Relaxed point defects in Y2MoO6 (C2/c)

Each is one defect in a periodic cell, named by the atoms that it adds and removes. Nearby atoms may have rearranged, and its site needn't be the most stable one. Unless it was free, the lattice is the bulk crystal's, which may come from another functional.

One interstitial Co atom (CoMo8O48Y16, charge +3), loosely relaxed in r2SCAN:
73
Lattice="6.4942 5.5163 5.0859 -6.4942 5.5163 -5.0859 -3.3938 0 10.1535" pbc="T T T"
Y -4.237 4.228 -3.102
O -5.998 5.105 -2.142
O -3.287 6.047 -1.874
O -3.391 3.251 -1.208
O -1.484 7.851 -0.755
O -1.086 2.656 -0.556
Y -5.237 6.744 -0.606
O -1.377 5.184 0.037
Mo -2.688 4.014 0.282
O -6.82 5.692 0.418
O 0.733 8.808 0.641
O -4.1 4.998 0.746
Y -0.428 1.735 1.268
Y -0.427 7.021 1.269
Co -0.427 10.195 1.269
O -4.046 7.737 1.374
O -2.275 3.167 1.846
O -1.588 8.807 1.899
Y -6.105 4.202 1.979
Mo 1.835 4.01 2.256
O 0.521 5.18 2.492
O -2.147 6.004 2.616
Mo -3.616 6.962 2.923
O -7.694 5.348 2.978
O 0.235 2.658 3.092
O -5.011 5.955 3.293
O 0.633 7.851 3.293
O 2.54 3.249 3.746
O -5.076 3.115 3.898
Y -1.253 4.103 3.864
Y -1.285 9.753 3.966
O -3.141 7.999 4.308
O 2.432 6.046 4.41
Y -7.089 6.832 4.51
O -2.699 2.647 4.638
O 5.143 5.105 4.681
Mo 0.969 7.035 4.826
O -3.069 5.201 5.064
O -0.317 5.82 5.111
Mo -4.363 3.967 5.337
Y 3.382 4.229 5.641
O -8.821 5.792 5.587
O -0.639 8.372 5.6
O -5.848 4.941 5.692
O -0.113 3.085 5.824
Y -2.126 1.219 6.345
Y -2.123 6.942 6.346
O 1.733 7.812 6.294
O -5.972 7.808 6.395
O -4.133 3.082 6.865
O 1.6 4.94 7.002
O 4.572 5.793 7.105
O -3.604 8.372 7.094
Mo 0.115 3.966 7.355
O -1.175 5.204 7.631
O -3.93 5.818 7.579
Mo -5.216 7.034 7.866
O -1.547 2.65 8.049
Y 2.834 6.825 8.188
O -1.106 8 8.387
Y -2.962 9.755 8.727
O 0.829 3.114 8.794
Y -2.995 4.101 8.827
O 0.768 5.957 9.4
O 3.448 5.344 9.716
Mo -0.632 6.96 9.769
O -2.101 6.002 10.074
Y 1.857 4.201 10.716
O -1.962 3.16 10.843
O -0.207 7.736 11.317
O -0.147 4.996 11.946
O 2.572 5.692 12.276
Y 0.989 6.743 13.298

One interstitial Co atom (CoMo8O48Y16, charge +1, atomic moments summing to 2 μB), loosely relaxed in r2SCAN:
73
Lattice="6.4942 5.5163 5.0859 -6.4942 5.5163 -5.0859 -3.3938 0 10.1535" pbc="T T T"
Y -4.413 4.163 -3.143
O -5.986 5.266 -2.07
O -3.227 6.058 -1.938
O -3.35 3.23 -1.242
Y -5.107 6.768 -0.733
O -1.508 7.907 -0.687
O -1.056 2.565 -0.446
O -1.329 5.121 0.052
Mo -2.623 3.918 0.295
O -4.037 4.941 0.667
O -6.64 6.065 0.661
Y -0.417 6.959 1.23
O -4.155 7.743 1.247
Y -0.443 1.197 1.271
O -2.325 3.059 1.866
Y -6.076 4.26 1.967
O -1.931 8.397 2.101
Mo 1.775 3.952 2.204
O 0.479 5.154 2.475
O -2.176 5.847 2.62
Mo -3.421 7.087 2.836
O 0.222 2.592 2.968
O -7.728 5.263 2.97
O -4.981 6.139 3.188
O 0.619 7.955 3.196
O 2.535 3.253 3.707
O -4.971 3.267 3.816
Y -1.24 4.03 3.828
Y -1.301 9.791 3.753
O 2.373 6.087 4.343
O -3.176 7.947 4.389
Y -7.012 6.75 4.561
O -2.692 2.61 4.673
O 5.107 5.308 4.672
Mo 0.968 7.117 4.759
O -3.057 5.189 5.123
O -0.358 5.956 5.06
Mo -4.318 3.957 5.371
O -8.571 5.659 5.526
O -0.66 8.543 5.52
Y 3.532 4.247 5.648
O -5.804 4.885 5.742
O -0.134 3.4 5.772
O 1.68 7.854 6.246
Y -2.11 7.051 6.347
O -5.856 7.758 6.329
Y -2.247 1.174 6.381
O -4.035 3.048 6.919
O 1.673 5.17 6.875
Co 0.445 2.01 7.084
O 4.314 5.687 7.217
O -3.609 8.416 7.187
Mo 0.178 4.313 7.333
O -1.342 5.251 7.59
O -3.911 5.844 7.652
Mo -5.166 7.067 7.883
O -1.472 2.536 8.041
Y 2.768 6.844 8.21
O -1.022 7.945 8.304
O 0.876 3.283 8.707
Y -2.962 3.979 8.849
Y -3.003 9.798 8.903
O 0.663 5.981 9.334
O 3.47 5.315 9.766
Mo -0.767 7.007 9.813
O -2.083 5.831 10.092
O -2.353 8.377 10.58
Y 1.835 4.216 10.742
O -1.899 3.048 10.816
O -0.025 7.709 11.299
O -0.182 4.933 11.942
O 2.516 5.661 12.287
Y 0.969 6.781 13.297

One interstitial Co atom (CoMo8O48Y16, charge -1), loosely relaxed in r2SCAN:
73
Lattice="6.4942 5.5163 5.0859 -6.4942 5.5163 -5.0859 -3.3938 0 10.1535" pbc="T T T"
Y -4.39 4.234 -3.136
O -6.011 5.304 -2.167
O -3.216 6.243 -1.698
O -3.294 3.295 -1.306
Y -5.392 6.824 -0.658
O -1.473 8.111 -0.719
O -1.037 2.639 -0.372
O -1.306 5.231 0.122
Mo -2.629 3.871 0.317
O -6.914 5.701 0.383
Co -2.963 6.136 0.468
O -4.307 4.801 0.623
O -4.03 7.592 1.091
Y -0.426 1.18 1.267
Y -0.373 7.025 1.329
Y -6.086 4.223 1.92
O -2.437 3.117 1.964
O -1.858 8.475 2.088
Mo 1.831 3.996 2.216
O 0.573 5.205 2.486
Mo -3.383 7.03 2.789
O 0.151 2.628 2.915
O -1.932 5.919 2.89
O -7.661 5.33 2.951
O -4.887 6.113 3.17
O 0.679 7.941 3.236
O 2.425 3.322 3.775
Y -1.281 4.009 3.842
Y -1.319 9.819 3.821
O -5.057 3.282 3.896
O 2.444 6.134 4.407
O -3.122 7.992 4.382
Y -6.912 6.808 4.466
O -2.763 2.609 4.709
O 5.15 5.363 4.682
Mo 0.95 7.058 4.798
O -0.292 5.813 5.068
O -3.063 5.154 5.198
Mo -4.357 3.96 5.433
O -8.506 5.736 5.478
O -0.612 8.409 5.49
Y 3.571 4.232 5.66
O -0.179 3.025 5.776
O -5.79 4.973 5.821
Y -2.127 7.018 6.293
Y -2.138 1.193 6.373
O 1.612 7.699 6.367
O -5.868 7.77 6.371
O 1.581 4.818 6.909
O -4.07 3.097 7
O 4.268 5.728 7.215
O -3.551 8.456 7.156
Mo 0.075 3.947 7.321
O -1.194 5.181 7.544
O -3.824 5.901 7.718
Mo -5.117 7.143 7.918
O -1.512 2.622 8.054
Y 2.718 6.833 8.243
O -1.041 7.955 8.268
O 0.771 3.271 8.859
Y -2.969 4.069 8.911
Y -2.968 9.854 8.89
O 0.711 6.102 9.425
O 3.416 5.341 9.758
Mo -0.731 7.095 9.824
O -2.01 5.88 10.093
O -2.31 8.454 10.58
Y 1.863 4.224 10.744
O -1.86 3.111 10.817
O -0.015 7.786 11.351
O -0.096 4.961 11.997
O 2.583 5.719 12.302
Y 1.005 6.836 13.301

One interstitial Co atom (CoMo8O48Y16, atomic moments summing to 1.1 μB), loosely relaxed in r2SCAN:
73
Lattice="6.4942 5.5163 5.0859 -6.4942 5.5163 -5.0859 -3.3938 0 10.1535" pbc="T T T"
Y -4.364 4.279 -3.13
O -5.996 5.345 -2.158
O -3.239 6.141 -1.719
O -3.288 3.233 -1.283
Y -5.391 6.893 -0.662
O -1.56 7.855 -0.545
O -1.021 2.576 -0.431
O -1.213 5.109 0.068
Mo -2.57 3.838 0.27
O -6.867 5.745 0.397
Co -2.825 6.201 0.416
O -4.155 4.802 0.667
O -4.075 7.632 1.125
Y -0.434 1.173 1.273
Y -0.315 7.074 1.389
O -2.368 3.026 1.868
Y -6.053 4.277 1.946
Mo 1.808 4.005 2.216
O -1.873 8.475 2.168
O 0.539 5.225 2.508
O -2.161 5.922 2.53
O 0.157 2.672 2.901
O -7.686 5.341 2.928
Mo -3.525 7.175 2.919
O -4.999 6.077 3.19
O 0.696 8 3.275
O 2.489 3.283 3.725
Y -1.325 4.099 3.746
Y -1.275 9.851 3.841
O -5.057 3.241 3.902
O 2.396 6.108 4.421
Y -6.872 6.792 4.43
O -3.194 7.949 4.544
O -2.724 2.628 4.641
O 5.131 5.294 4.687
Mo 0.937 7.075 4.815
O -0.38 5.885 5.018
O -3.037 5.185 5.129
Mo -4.325 3.975 5.394
O -8.493 5.757 5.479
O -0.643 8.446 5.533
O -0.168 3.108 5.724
Y 3.549 4.216 5.72
O -5.773 4.957 5.807
Y -2.143 1.213 6.352
Y -2.102 7.025 6.365
O -5.891 7.741 6.412
O 1.609 7.73 6.363
O -4.008 3.102 6.946
O 1.549 4.905 6.902
O 4.273 5.716 7.23
Mo 0.081 3.952 7.293
O -3.659 8.421 7.308
O -1.202 5.177 7.553
O -3.89 5.864 7.674
Mo -5.138 7.103 7.93
O -1.444 2.632 8.038
Y 2.704 6.809 8.242
O -1.047 7.974 8.298
O 0.905 3.214 8.769
Y -2.934 4.047 8.889
Y -2.925 9.881 8.921
O 0.701 6.068 9.448
O 3.421 5.33 9.775
Mo -0.717 7.094 9.844
O -2.025 5.913 10.1
O -2.308 8.486 10.609
O -1.85 3.144 10.808
Y 1.86 4.224 10.763
O -0.023 7.779 11.376
O -0.117 4.969 11.996
O 2.591 5.709 12.298
Y 0.99 6.765 13.294

One interstitial Co atom (CoMo8O48Y16, charge +4, atomic moments summing to 2.9 μB), loosely relaxed in r2SCAN:
73
Lattice="6.4942 5.5163 5.0859 -6.4942 5.5163 -5.0859 -3.3938 0 10.1535" pbc="T T T"
Y -4.167 4.28 -3.099
O -6.025 5.162 -2.197
O -3.288 6.066 -1.864
O -3.394 3.264 -1.215
O -1.46 7.86 -0.749
Y -5.218 6.786 -0.583
O -1.094 2.636 -0.537
O -1.377 5.16 0.046
Mo -2.688 3.99 0.297
O -6.815 5.691 0.384
O 0.707 8.788 0.663
O -4.088 4.998 0.753
Y -0.427 1.671 1.269
Y -0.427 6.924 1.27
Co -0.428 10.071 1.269
O -4.004 7.759 1.377
O -2.275 3.133 1.854
O -1.562 8.787 1.876
Y -6.082 4.206 1.966
Mo 1.835 3.991 2.242
O 0.524 5.161 2.492
O -2.14 5.996 2.616
O -7.681 5.356 2.944
Mo -3.607 6.959 2.923
O 0.241 2.636 3.075
O -5.015 5.968 3.283
O 0.608 7.861 3.286
O 2.542 3.263 3.752
O -5.087 3.124 3.9
Y -1.244 4.087 3.86
Y -1.314 9.775 4.011
O -3.12 8.01 4.289
O 2.434 6.065 4.399
Y -7.052 6.832 4.492
O -2.714 2.657 4.651
O 5.171 5.161 4.736
Mo 0.958 7.048 4.819
O -3.067 5.206 5.057
O -0.316 5.823 5.102
Mo -4.348 3.962 5.334
Y 3.313 4.279 5.638
O -8.752 5.744 5.556
O -0.641 8.375 5.605
O -5.826 4.956 5.687
O -0.096 3.079 5.818
Y -2.124 1.223 6.345
Y -2.123 6.934 6.346
O 1.732 7.82 6.285
O -5.977 7.82 6.405
O -4.15 3.078 6.874
O 1.58 4.956 7.006
O 4.504 5.743 7.136
O -3.604 8.375 7.087
Mo 0.101 3.962 7.358
O -1.18 5.207 7.637
O -3.931 5.823 7.588
Mo -5.204 7.048 7.872
O -1.534 2.657 8.04
Y 2.804 6.832 8.2
O -1.128 8.01 8.404
Y -2.932 9.776 8.682
O 0.839 3.124 8.793
Y -3.003 4.087 8.832
O 0.767 5.968 9.409
O 3.434 5.355 9.747
Mo -0.641 6.958 9.768
O -2.109 5.996 10.076
Y 1.835 4.205 10.726
O -1.971 3.133 10.838
O -0.245 7.76 11.314
O -0.158 4.998 11.939
O 2.568 5.69 12.307
Y 0.972 6.786 13.274

One interstitial Co atom (CoMo20O120Y40, charge +2, atomic moments summing to 2.9 μB), relaxed in r2SCAN:
181
Lattice="9.888 -5.5163 -5.0676 -4.7972 -5.5163 -10.1627 3.3938 11.0327 -10.1535" pbc="T T T"
Co 8.063 -1.126 -24.116
O 6.355 0.237 -23.284
Y 4.733 1.308 -22.276
O 3.448 3.239 -21.532
Y 7.148 -1.21 -21.449
Y 9.753 1.275 -20.898
O 5.385 -0.165 -20.714
O 5.747 2.631 -20.741
Mo 4.176 3.97 -20.026
O 8.148 0.198 -19.927
O 7.821 -2.609 -19.84
Y 3.818 -1.277 -19.677
O 2.709 4.963 -19.657
O 8.289 3.093 -19.61
O 1.866 2.262 -19.111
Y 6.369 -4.031 -19.016
Y 6.356 1.207 -19.028
O 10.789 2.245 -19.009
O 1.828 -0.545 -18.489
O 4.399 3.099 -18.467
Y 8.905 -1.299 -18.361
Y 0.878 4.282 -18.355
O 4.899 -2.592 -18.213
O 4.565 0.215 -18.17
Mo 8.566 3.97 -18.066
O 4.599 -5.155 -17.718
Mo 3.3 -3.955 -17.463
O 7.306 -0.197 -17.382
O -0.931 5.209 -17.445
O 6.967 2.606 -17.34
O 7.443 -3.083 -17.077
O 10.033 0.539 -17.097
Y 2.979 1.261 -17.128
O -0.733 2.373 -17.056
O 1.835 6.107 -17.094
O 1.107 -2.259 -16.572
Y 5.525 -6.973 -16.534
Y 5.522 -1.194 -16.501
O 1.788 3.259 -16.466
O 9.249 3.26 -16.525
Y 5.514 4.029 -16.497
O 3.592 -3.08 -15.915
O 1.005 0.537 -15.907
Y 8.05 1.262 -15.857
O 4.043 -8.408 -15.727
O 3.734 -0.206 -15.627
O 4.063 2.603 -15.647
O 11.968 5.214 -15.555
Mo 7.732 -3.965 -15.529
Mo -0.451 1.513 -15.521
O 6.428 -5.162 -15.286
O -1.769 0.329 -15.279
O 6.444 5.872 -15.291
O 3.755 -5.849 -15.18
O 3.762 5.167 -15.173
Mo 2.443 -7.027 -14.945
Mo 2.472 3.96 -14.919
O 6.13 -2.594 -14.799
O 6.469 0.21 -14.829
O -1.594 -2.437 -14.552
Y 2.14 -1.282 -14.614
Y 10.158 4.282 -14.644
O 1.007 4.937 -14.567
O 6.545 -7.929 -14.518
O 1.01 -6.052 -14.526
O 9.205 -0.553 -14.509
O 6.65 3.12 -14.541
Y 4.679 -9.536 -13.967
Y 4.669 -4.007 -13.956
O 8.429 -3.254 -14.005
Y 4.672 1.181 -13.956
O 0.246 2.254 -14.009
Y 4.665 7.005 -13.979
O 0.912 -3.252 -13.912
O 9.171 2.26 -13.89
O 2.793 -7.928 -13.402
O 0.136 -0.568 -13.383
O 2.74 3.092 -13.365
Y 7.18 -1.296 -13.302
O 8.336 4.971 -13.344
O 11.545 3.065 -13.23
O 3.209 8.427 -13.163
O 3.206 -2.594 -13.112
O 2.879 0.208 -13.091
Mo 6.903 -7.026 -12.981
Mo -1.311 -1.549 -13.003
Mo 6.863 3.974 -12.974
O -2.612 -0.347 -12.758
O 5.587 -5.849 -12.735
O 5.589 5.205 -12.728
O 2.914 5.847 -12.655
O 2.912 -5.158 -12.627
O 11.116 0.416 -12.617
Mo 1.615 -3.952 -12.384
Mo 9.746 1.527 -12.351
Mo 1.599 7.033 -12.416
O -2.917 -2.906 -12.263
O 5.616 -0.182 -12.282
O 5.302 2.638 -12.28
O 5.292 -8.414 -12.192
Y 1.285 1.278 -12.08
O 0.169 -4.94 -11.998
O 5.76 -3.076 -12.003
O 8.336 0.55 -11.956
O 5.697 8.009 -11.954
O -0.625 -2.256 -11.474
O 7.605 3.244 -11.477
Y 3.888 9.83 -11.549
Y 3.828 -6.965 -11.396
O 8.254 -2.241 -11.371
Y 3.819 -1.18 -11.422
O 0.044 3.253 -11.36
Y 3.801 4.028 -11.421
O 10.136 2.49 -10.885
O 7.489 6.066 -10.883
O 1.881 7.89 -10.881
O 7.483 -4.931 -10.83
Y -1.856 -4.214 -10.76
O 1.884 -3.077 -10.827
O -0.711 0.566 -10.849
Y 6.323 1.302 -10.741
O 2.029 -0.201 -10.551
O 2.347 2.602 -10.579
Mo 6.082 7.046 -10.485
Mo 6.033 -3.946 -10.446
O 4.743 -5.156 -10.198
O 4.71 5.936 -10.222
O 2.074 -5.851 -10.09
O 10.237 -0.314 -10.106
O 2.054 5.153 -10.095
Mo 8.946 -1.529 -9.851
Mo 0.75 3.956 -9.841
O -3.495 -5.28 -9.729
O 4.446 -2.591 -9.723
O 4.752 0.218 -9.746
Y 0.444 -1.277 -9.553
O 4.285 8.581 -9.608
O 7.491 -0.556 -9.461
O 4.912 3.108 -9.492
Y 2.974 -4.004 -8.889
O 6.728 -3.262 -8.904
Y 2.959 1.192 -8.878
Y 2.971 6.931 -8.883
O -0.812 -3.234 -8.834
O 7.392 2.272 -8.823
O 6.64 -6.093 -8.275
O 9.229 -2.415 -8.308
O -1.556 -0.537 -8.327
O 1.037 3.097 -8.282
Y 5.502 -1.263 -8.226
O 9.378 -5.309 -7.984
O 1.489 -2.608 -8.029
O 1.175 0.201 -8.009
Mo 5.19 3.959 -7.924
O 3.882 -5.856 -7.675
O 3.89 5.157 -7.673
O 1.193 -5.168 -7.56
Mo -0.078 -3.941 -7.322
O 3.913 -0.198 -7.207
O 3.601 2.611 -7.193
Y 7.777 -4.228 -7.02
Y -0.4 1.304 -7.003
O 4.059 -3.082 -6.932
O 6.655 0.573 -6.913
O -2.301 -2.227 -6.398
O 6.548 -2.223 -6.294
Y 2.118 -1.17 -6.34
Y 2.133 4.029 -6.339
O 5.804 -4.922 -5.752
O 0.188 -3.087 -5.76
Y 4.654 1.298 -5.688
O 0.329 -0.187 -5.465
O 0.665 2.622 -5.507
Mo 4.326 -3.936 -5.374
O 3.068 0.212 -4.676
O 2.761 -2.604 -4.64
Y -1.266 -1.276 -4.479
O 5.064 -3.228 -3.861
Y 1.283 1.224 -3.82
Y 3.84 -1.25 -3.156
O 2.253 -0.172 -2.138
